Relaxed structures: CdS0.625Se0.375/CdS on InP(001)

Each layer is strained to the substrate's lattice, and an alloy is one quasirandom cell.

A superlattice of the two layers (Cd48S41Se7), relaxed in r2SCAN:
96
Lattice="8.3226 0 0 0 8.3226 0 0 0 35.6772" pbc="T T T"
Cd 0 0.022 0.771
Cd 0 4.14 0.784
Cd 4.161 4.162 0.822
Cd 4.161 8.322 0.81
S 2.068 0.014 2.246
S 6.254 0.014 2.246
S 2.069 4.148 2.274
S 6.254 4.148 2.274
Cd 2.027 6.253 3.703
Cd 6.295 6.253 3.703
Cd 2.08 2.07 3.755
Cd 6.243 2.07 3.755
S 4.161 2.047 5.222
S 0 2.051 5.224
S 0 6.276 5.233
Se 4.161 6.276 5.247
Cd 0 4.162 6.639
Cd 4.161 4.094 6.715
Cd 0 0.005 6.757
Cd 4.161 0.069 6.834
S 2.057 0.026 8.27
S 6.265 0.026 8.27
Se 2.056 4.139 8.282
Se 6.267 4.139 8.282
Cd 2.08 6.306 9.782
Cd 6.242 6.306 9.782
Cd 2.018 2.019 9.854
Cd 6.304 2.019 9.854
S 0 2.058 11.39
Se 4.161 2.06 11.389
Se 0 6.259 11.395
Se 4.161 6.261 11.395
Cd 0 4.095 12.909
Cd 4.161 0.002 13.029
Cd 0 0.061 12.953
Cd 4.161 4.157 12.985
S 2.056 4.133 14.418
S 6.267 4.133 14.418
S 2.056 0.027 14.45
S 6.267 0.027 14.45
Cd 2.078 2.09 15.948
Cd 6.245 2.09 15.948
Cd 1.999 6.231 15.854
Cd 6.323 6.231 15.854
S 0 2.086 17.413
S 4.161 2.086 17.405
S 0 6.235 17.413
Se 4.161 6.237 17.363
Cd 0 0.001 18.878
Cd 4.161 0.042 18.913
Cd 4.161 4.122 18.92
Cd 0 4.159 18.887
S 2.07 0.007 20.36
S 6.253 0.007 20.36
S 2.071 4.152 20.364
S 6.252 4.152 20.364
Cd 2.073 2.078 21.837
Cd 6.25 2.078 21.837
Cd 2.08 6.242 21.819
Cd 6.243 6.242 21.819
S 0 2.08 23.304
S 4.161 2.08 23.289
S 0 6.241 23.286
S 4.161 6.241 23.282
Cd 0 4.165 24.759
Cd 4.161 4.162 24.752
Cd 0 8.317 24.758
Cd 4.161 8.32 24.752
S 2.082 4.162 26.218
S 6.24 4.162 26.218
S 2.082 8.321 26.218
S 6.24 8.321 26.218
Cd 2.081 2.08 27.684
Cd 6.242 2.08 27.684
Cd 2.08 6.242 27.684
Cd 6.242 6.242 27.684
S 0 2.08 29.148
S 4.161 2.08 29.147
S 0 6.242 29.147
S 4.161 6.243 29.144
Cd 0 4.162 30.614
Cd 4.161 4.163 30.61
Cd 0 8.322 30.616
Cd 4.161 8.32 30.613
S 2.083 4.167 32.076
S 6.24 4.167 32.076
S 2.083 8.317 32.079
S 6.24 8.317 32.079
Cd 2.1 2.082 33.533
Cd 6.222 2.082 33.533
Cd 2.081 6.24 33.558
Cd 6.241 6.24 33.558
S 0 2.085 34.975
S 4.161 2.085 35.021
S 0 6.238 35.02
S 4.161 6.238 35.025
